Relaxed point defects in Li2TiBr2Cl4 (P42/mnm)

Each is one defect in a periodic cell, named by the atoms that it adds and removes. Nearby atoms may have rearranged, and its site needn't be the most stable one. Unless it was free, the lattice is the bulk crystal's, which may come from another functional.

Ti in place of one Li atom (Br16Cl32Li15Ti9, charge +3), loosely relaxed in r2SCAN:
72
Lattice="-12.3233 0 0 0 -12.3233 0 -6.1616 -6.1616 11.0011" pbc="T T T"
Br -10.596 -10.591 0.047
Br -7.93 -7.929 0.025
Br -4.397 -4.397 0.03
Br -1.748 -1.737 0.036
Cl -7.31 -11.152 1.678
Cl -11.154 -7.303 1.682
Cl -5.018 -7.312 1.697
Cl -7.315 -5.01 1.692
Cl -1.169 -5.013 1.676
Cl -5.023 -1.169 1.68
Cl -1.141 -11.207 1.889
Li -9.266 -9.268 1.9
Li -3.256 -9.064 1.91
Li -9.073 -3.249 1.908
Li -3.051 -3.052 1.906
Cl -11.21 -1.141 1.885
Li -6.152 -6.144 3.397
Li -6.16 -12.318 3.467
Li -12.324 -6.153 3.467
Cl -14.038 -14.038 3.715
Ti -12.316 -12.314 3.684
Cl -10.626 -10.637 3.696
Cl -8.052 -14.315 3.813
Cl -4.279 -10.317 3.812
Cl -8.238 -8.238 3.825
Cl -14.323 -8.044 3.814
Cl -10.322 -4.279 3.81
Cl -4.089 -4.09 3.82
Br -11.089 -13.57 5.422
Br -13.562 -11.087 5.423
Br -4.716 -13.544 5.474
Br -7.601 -11.085 5.481
Ti -3.286 -9.034 5.459
Br -11.095 -7.615 5.479
Br -4.972 -7.35 5.509
Br -7.351 -4.966 5.504
Br -13.548 -4.721 5.477
Ti -9.04 -3.283 5.456
Ti -15.39 -15.389 5.634
Ti -9.23 -9.23 5.668
Cl -8.113 -14.275 7.116
Cl -4.21 -10.37 7.114
Cl -14.274 -8.113 7.116
Cl -10.368 -4.217 7.114
Cl -14.173 -14.174 7.205
Cl -10.458 -10.466 7.207
Cl -8.118 -8.112 7.27
Cl -4.187 -4.186 7.254
Li -12.332 -12.336 7.527
Li -6.163 -12.33 7.497
Li -12.328 -6.162 7.497
Li -6.112 -6.104 7.589
Li -9.418 -15.231 9.043
Li -15.228 -9.419 9.045
Li -15.289 -15.294 9.084
Li -9.353 -9.358 9.097
Cl -13.465 -17.305 9.291
Cl -17.306 -13.467 9.294
Cl -11.168 -13.479 9.29
Cl -13.475 -11.168 9.286
Cl -7.34 -11.186 9.291
Cl -11.187 -7.343 9.293
Cl -7.341 -17.31 9.359
Cl -17.316 -7.337 9.356
Ti -6.167 -6.165 10.894
Br -10.496 -16.743 10.99
Br -7.905 -14.152 10.992
Ti -12.326 -12.324 10.984
Ti -6.16 -12.324 10.99
Br -16.742 -10.495 10.986
Br -14.157 -7.902 10.989
Ti -12.325 -6.161 10.989

Ti in place of one Li atom (Br16Cl32Li15Ti9, charge +2, atomic moments summing to 0.9 μB), relaxed in r2SCAN:
72
Lattice="-12.3233 0 0 0 -12.3233 0 -6.1616 -6.1616 11.0011" pbc="T T T"
Br -10.583 -10.581 0.004
Br -7.936 -7.931 0.029
Br -4.392 -4.391 0.033
Cl -7.31 -11.149 1.676
Cl -11.153 -7.304 1.681
Cl -5.011 -7.317 1.709
Cl -7.319 -5.004 1.705
Cl -1.171 -5.015 1.676
Cl -5.024 -1.171 1.682
Cl -1.14 -11.199 1.801
Cl -11.201 -1.142 1.798
Li -9.296 -9.298 1.915
Li -3.234 -9.087 1.928
Li -9.096 -3.227 1.927
Li -3.022 -3.023 1.921
Li -6.135 -6.128 3.438
Li -6.164 -12.316 3.478
Li -12.32 -6.152 3.478
Ti -12.31 -12.312 3.641
Cl -14.07 -14.071 3.737
Cl -10.583 -10.594 3.724
Cl -8.076 -14.278 3.808
Cl -4.258 -10.357 3.807
Cl -8.226 -8.22 3.808
Cl -14.286 -8.067 3.809
Cl -10.363 -4.255 3.806
Cl -4.111 -4.106 3.804
Br -11.06 -13.593 5.509
Br -4.754 -13.555 5.479
Br -13.589 -11.06 5.506
Br -7.567 -11.084 5.489
Ti -3.194 -9.129 5.473
Br -11.091 -7.578 5.482
Br -4.935 -7.394 5.49
Br -7.394 -4.932 5.489
Br -13.558 -4.755 5.485
Ti -9.132 -3.192 5.47
Ti -15.379 -15.377 5.596
Ti -9.247 -9.247 5.627
Cl -8.082 -14.283 7.154
Cl -14.201 -14.205 7.22
Cl -10.434 -10.445 7.222
Cl -4.238 -10.372 7.152
Cl -14.277 -8.085 7.154
Cl -8.113 -8.111 7.228
Cl -10.364 -4.246 7.152
Cl -4.197 -4.198 7.22
Li -12.334 -12.335 7.489
Li -6.168 -12.333 7.492
Li -12.326 -6.163 7.491
Li -6.09 -6.083 7.543
Li -9.401 -15.249 9.04
Li -15.248 -9.399 9.04
Li -15.329 -15.337 9.084
Li -9.313 -9.322 9.092
Cl -13.461 -17.304 9.297
Cl -7.332 -17.318 9.326
Cl -17.307 -13.463 9.301
Cl -11.175 -13.473 9.306
Cl -13.472 -11.173 9.302
Cl -7.343 -11.19 9.298
Cl -17.326 -7.328 9.328
Cl -11.192 -7.344 9.302
Ti -6.168 -6.163 10.904
Br -10.508 -16.739 10.992
Br -7.91 -14.14 10.994
Ti -12.326 -12.323 10.997
Ti -6.162 -12.324 10.993
Br -16.738 -10.508 10.988
Br -14.147 -7.905 10.99
Br -7.917 -7.907 10.999
Ti -12.325 -6.161 10.993

One Li vacancy (Br32Cl64Li31Ti16, charge -1), relaxed in r2SCAN:
143
Lattice="0 12.3233 -11.0011 12.3233 0 -11.0011 -12.3233 0 -11.0011" pbc="T T T"
Cl -1.936 10.389 -29.16
Br 1.325 10.997 -27.552
Ti 3.045 9.277 -27.501
Cl 1.939 8.071 -25.8
Cl -1.924 10.398 -25.803
Cl 4.25 10.383 -25.799
Li 0.004 6.173 -25.537
Li 6.145 12.314 -25.537
Li -3.091 9.231 -23.987
Li 3.085 9.237 -23.98
Cl 1.15 5.009 -23.696
Cl -1.142 7.329 -23.697
Cl 5.01 7.312 -23.701
Cl -4.996 11.18 -23.696
Cl 1.153 11.172 -23.712
Cl 7.315 11.174 -23.696
Br 1.789 1.788 -21.998
Br -1.788 4.403 -22.008
Br 4.381 4.382 -21.997
Ti -0.003 6.163 -22.002
Br -4.375 7.949 -22.002
Br 1.783 7.94 -22.004
Br 7.94 7.942 -21.997
Br -7.922 10.538 -22.007
Br -1.776 10.547 -22.013
Br 4.386 10.538 -22.003
Br 10.533 10.534 -21.998
Ti -6.161 12.321 -22.003
Ti -0.002 0.001 -21.882
Cl -1.175 1.173 -20.344
Cl -5.012 5.013 -20.301
Cl 1.151 5.007 -20.308
Cl -7.315 7.314 -20.304
Cl -1.146 7.322 -20.306
Cl 5.01 7.312 -20.305
Cl -11.155 11.154 -20.337
Cl -5.003 11.177 -20.306
Cl 1.157 11.168 -20.32
Cl 7.318 11.175 -20.308
Li -3.025 3.027 -20.015
Li 3.063 3.07 -20.018
Li -3.085 9.238 -20.038
Li 3.087 9.238 -20.039
Li -9.313 9.312 -20.014
Li 9.252 9.261 -20.019
Li -0.011 6.143 -18.463
Li 6.162 6.164 -18.466
Li -6.183 12.31 -18.469
Li -6.164 6.164 -18.447
Cl 1.935 1.936 -18.16
Cl -4.265 1.954 -18.205
Cl -8.095 4.229 -18.192
Cl 4.241 4.244 -18.201
Cl -1.954 4.267 -18.204
Cl -10.374 8.06 -18.206
Cl -4.229 8.095 -18.193
Cl 1.931 8.086 -18.2
Cl 8.08 8.083 -18.201
Cl -8.062 10.373 -18.206
Cl -1.928 10.399 -18.208
Cl 4.237 10.393 -18.198
Br -1.327 1.328 -16.549
Br 4.874 1.299 -16.499
Ti -3.048 3.048 -16.499
Ti 3.07 3.07 -16.528
Ti 9.236 3.086 -16.503
Br -4.866 4.865 -16.495
Br 1.298 4.874 -16.497
Br 7.461 4.862 -16.493
Br 11.025 7.449 -16.499
Br -7.46 7.461 -16.495
Br -1.295 7.465 -16.502
Br 4.861 7.462 -16.49
Ti -3.078 9.246 -16.504
Ti 3.086 9.238 -16.501
Ti 9.254 9.253 -16.527
Br -4.861 11.03 -16.505
Br 1.299 11.023 -16.52
Br 7.449 11.025 -16.496
Cl -4.252 1.941 -14.798
Cl 1.925 1.924 -14.803
Cl 8.099 1.918 -14.809
Cl -8.102 4.222 -14.805
Cl 4.233 4.233 -14.814
Cl 10.404 4.223 -14.808
Cl -1.942 4.253 -14.798
Cl -4.223 8.102 -14.805
Cl 1.917 8.1 -14.807
Cl 8.091 8.089 -14.814
Cl -1.922 10.402 -14.816
Cl 4.222 10.406 -14.806
Li 0.006 0.001 -14.573
Li -6.162 6.161 -14.568
Li -6.146 0.01 -14.533
Li -0.011 6.146 -14.534
Li 6.163 6.161 -14.5
Li 9.458 2.864 -12.982
Li -9.257 3.068 -12.966
Li -3.085 3.085 -12.979
Li 3.091 3.09 -12.986
Li -3.069 9.257 -12.966
Li 2.865 9.458 -12.982
Cl -1.149 1.149 -12.713
Cl 4.992 1.141 -12.696
Cl 11.189 1.133 -12.72
Cl -7.313 1.153 -12.697
Cl -5.011 5.01 -12.698
Cl 1.143 4.996 -12.696
Cl 7.316 5.008 -12.677
Cl -1.154 7.313 -12.697
Cl 5.007 7.315 -12.68
Cl 1.132 11.19 -12.717
Ti 0.001 -0.001 -11.016
Ti 6.16 0.004 -11.001
Br -4.381 1.781 -11.003
Br 1.776 1.777 -11.011
Br 7.918 1.79 -11.007
Br -1.781 4.381 -11.003
Br 4.376 4.374 -11.001
Ti -6.162 6.161 -11.007
Ti 0.002 6.161 -11.003
Ti 6.161 6.163 -11.002
Br 1.785 7.923 -11.007
Cl 5.001 1.145 -9.304
Cl -7.315 1.153 -9.309
Cl -1.155 1.155 -9.32
Cl -5.01 5.011 -9.304
Cl 1.146 5.003 -9.306
Cl -1.153 7.315 -9.31
Li -3.086 3.086 -9.038
Li 3.086 3.085 -9.037
Li 0 0 -7.484
Li 6.186 0.015 -7.461
Li 0.012 6.182 -7.468
Cl -4.239 1.932 -7.199
Cl 1.925 1.927 -7.207
Cl -1.933 4.239 -7.199
Br -1.301 1.301 -5.516
Br 4.859 1.295 -5.5
Ti 3.077 3.078 -5.502
Br 1.292 4.859 -5.504
Cl 1.921 1.921 -3.814
Li 0.001 -0.001 -3.531
